Relaxed structures: Cmcm BaPd(010) on Imma BaAg2(011)

7 cells of BaPd(010) on 5 of BaAg2(011), with [10-1] along [11-1]; the film is strained by +2.9% and −1.9% in the plane and −0.3% along its normal. The learned potential PET-MAD placed the film on the substrate, for up to three pairs of terminations. DFT then relaxed up to 6 Å on each side of the interface, with the rest of the substrate held and the rest of the film rigid, and the same atoms of each slab alone.

The interface (40 Ag, 48 Ba and 28 Pd atoms), relaxed in r2SCAN+rVV10:
116
Lattice="2.4748 5.7813 0 -19.7982 11.5626 0 0 0 34.56" pbc="T T F"
Ba 0.002 2.184 6.874
Ba -12.372 7.965 6.874
Ba -7.423 7.965 6.874
Ba -2.473 7.965 6.874
Ba -14.847 13.747 6.874
Ag -4.946 5.672 7.309
Ag 0.004 5.672 7.309
Ag -17.32 11.453 7.309
Ag -12.37 11.453 7.309
Ag -7.42 11.453 7.309
Ag -7.42 4.563 7.926
Ag -2.47 4.563 7.926
Ag -14.844 10.345 7.926
Ag -9.895 10.345 7.926
Ag -17.319 16.126 7.926
Ag -2.471 2.035 9.233
Ag -9.896 7.817 9.233
Ag -4.946 7.817 9.233
Ag -17.32 13.598 9.233
Ag -12.37 13.598 9.233
Ag 0.003 0.983 10.212
Ag -7.421 6.764 10.212
Ag -2.472 6.764 10.212
Ag -14.846 12.546 10.212
Ag -9.896 12.546 10.212
Ba -4.952 4.423 10.332
Ba -0.002 4.423 10.332
Ba -17.326 10.204 10.332
Ba -12.376 10.204 10.332
Ba -7.427 10.204 10.332
Ag -9.924 11.039 12.608
Ba -4.952 7.698 12.672
Ba -17.387 13.478 12.657
Ba -2.429 1.869 12.798
Ag -7.449 5.395 12.761
Ag -2.482 5.377 12.752
Ba -9.968 7.596 12.832
Ag -14.873 11.222 12.777
Ba -12.286 13.482 12.788
Ag -17.342 16.897 12.77
Ag -7.431 9.971 13.624
Ag -5.002 4.33 13.748
Ag -14.854 15.828 13.733
Ag -0.033 4.329 13.84
Ag -12.421 10.213 13.791
Ag -14.725 13.284 15.048
Ag -2.382 7.574 15.09
Ag -7.482 7.566 15.158
Ag -0.029 1.812 15.3
Ag -12.275 7.813 15.312
Ag -17.294 12.216 15.642
Ag -4.943 6.51 15.722
Ba -9.864 10.28 15.813
Ba -2.619 4.315 16.009
Ba -5.101 9.914 16.026
Ba -17.343 15.571 16.004
Ba -14.919 10.034 16.111
Ag -12.221 12.37 16.325
Ag 0.105 6.652 16.503
Ag -9.786 7.11 16.696
Ba -2.419 7.91 18.52
Ba -6.598 6.668 18.638
Ba -12.483 8.653 18.591
Ba -14.524 13.175 18.553
Ba -0.457 3.852 18.743
Ba -18.532 11.772 18.731
Ba -8.255 10.546 18.912
Pd -11.436 11.689 19.019
Pd -3.547 5.069 19.299
Pd 0.632 6.819 19.266
Pd -5.286 9.451 19.441
Pd -15.558 10.218 19.38
Pd -9.573 7.687 19.454
Pd -17.31 14.57 19.48
Pd -13.403 11.015 20.901
Pd -5.64 4.418 21.009
Pd -1.458 6.003 20.989
Pd 0.308 1.953 21.132
Pd -9.3 12.583 21.059
Pd -15.169 15.229 21.077
Pd -7.43 8.527 21.16
Ba -2.729 3.136 21.824
Ba -12.229 13.883 21.777
Ba 1.571 4.865 21.914
Ba -4.394 7.27 21.859
Ba -10.545 9.756 21.888
Ba -16.384 12.281 21.907
Ba -8.62 5.644 21.95
Ba 0.338 1.924 24.464
Ba -5.672 4.401 24.464
Ba -1.43 6.053 24.464
Ba -11.682 6.879 24.464
Ba -7.44 8.531 24.464
Ba -13.45 11.008 24.464
Ba -15.218 15.138 24.464
Pd -2.666 3.167 25.293
Pd 1.577 4.819 25.293
Pd -8.676 5.644 25.293
Pd -4.433 7.296 25.293
Pd -10.443 9.774 25.293
Pd -16.453 12.252 25.293
Pd -12.211 13.904 25.293
Pd -0.545 3.985 26.786
Pd -6.555 6.463 26.786
Pd -2.312 8.114 26.786
Pd -12.565 8.94 26.786
Pd -8.323 10.592 26.786
Pd -18.575 11.418 26.786
Pd -14.333 13.07 26.786
Ba -1.783 1.095 27.777
Ba -3.551 5.224 27.777
Ba -9.561 7.702 27.777
Ba -5.319 9.354 27.777
Ba -15.571 10.18 27.777
Ba -11.329 11.832 27.777
Ba -17.339 14.309 27.777

The strained slab of Cmcm BaPd(010) alone (28 Ba and 28 Pd atoms), relaxed in r2SCAN+rVV10:
56
Lattice="2.4748 5.7813 0 -19.7982 11.5626 0 0 0 22.4" pbc="T T F"
Ba -0.55 3.98 6.579
Ba -6.561 6.458 6.578
Ba -2.319 8.109 6.578
Ba -12.572 8.936 6.578
Ba -8.329 10.588 6.578
Ba -18.581 11.414 6.578
Ba -14.337 13.066 6.578
Pd -1.786 1.088 7.541
Pd -3.555 5.219 7.541
Pd -9.569 7.694 7.542
Pd -5.323 9.347 7.539
Pd -15.574 10.171 7.542
Pd -11.334 11.827 7.537
Pd -17.343 14.301 7.539
Pd 0.334 1.917 9.083
Pd -5.677 4.395 9.081
Pd -1.434 6.047 9.082
Pd -11.691 6.871 9.083
Pd -7.446 8.524 9.079
Pd -13.454 11.002 9.082
Pd -15.224 15.131 9.081
Ba -2.672 3.155 9.906
Ba 1.571 4.806 9.906
Ba -8.682 5.632 9.905
Ba -4.439 7.284 9.906
Ba -10.45 9.762 9.906
Ba -16.459 12.239 9.905
Ba -12.217 13.891 9.906
Ba 0.333 1.914 12.464
Ba -5.678 4.391 12.464
Ba -1.435 6.043 12.464
Ba -11.688 6.869 12.464
Ba -7.445 8.521 12.464
Ba -13.455 10.999 12.464
Ba -15.223 15.128 12.464
Pd -2.671 3.157 13.292
Pd 1.572 4.809 13.292
Pd -8.681 5.635 13.292
Pd -4.439 7.286 13.292
Pd -10.449 9.764 13.292
Pd -16.459 12.242 13.292
Pd -12.216 13.894 13.292
Pd -0.55 3.975 14.785
Pd -6.56 6.453 14.785
Pd -2.318 8.105 14.785
Pd -12.57 8.93 14.785
Pd -8.328 10.582 14.785
Pd -18.581 11.408 14.785
Pd -14.338 13.06 14.785
Ba -1.789 1.085 15.777
Ba -3.556 5.215 15.777
Ba -9.566 7.692 15.777
Ba -5.324 9.344 15.777
Ba -15.577 10.17 15.777
Ba -11.334 11.822 15.777
Ba -17.344 14.3 15.777
